Relaxed surfaces of LaPd2Pb (Pmma)

Miller indices refer to the conventional cell with roughly a = 5.8 Å, b = 4.3 Å, c = 7.3 Å. A slab's termination, or an adsorbate's site, needn't be the most stable one. Unless it was free, the lattice is the bulk crystal's, which may come from another functional.

A (001) slab (4 La, 4 Pb and 8 Pd atoms), relaxed in r2SCAN:
16
Lattice="4.3725 0 0 0 5.7911 0 0 0 28.4374" pbc="T T F"
Pb 2.186 1.448 7.878
La 0 4.343 8.757
Pd 0 1.448 9.547
Pd 2.186 2.906 10.552
Pd 2.186 5.78 10.552
Pd 0 4.343 11.66
La 0 1.448 12.407
Pb 2.186 4.343 13.277
Pb 2.186 1.448 15.16
La 0 4.343 16.03
Pd 0 1.448 16.778
Pd 2.186 0.011 17.885
Pd 2.186 2.885 17.885
Pd 0 4.343 18.89
La 0 1.448 19.681
Pb 2.186 4.343 20.559
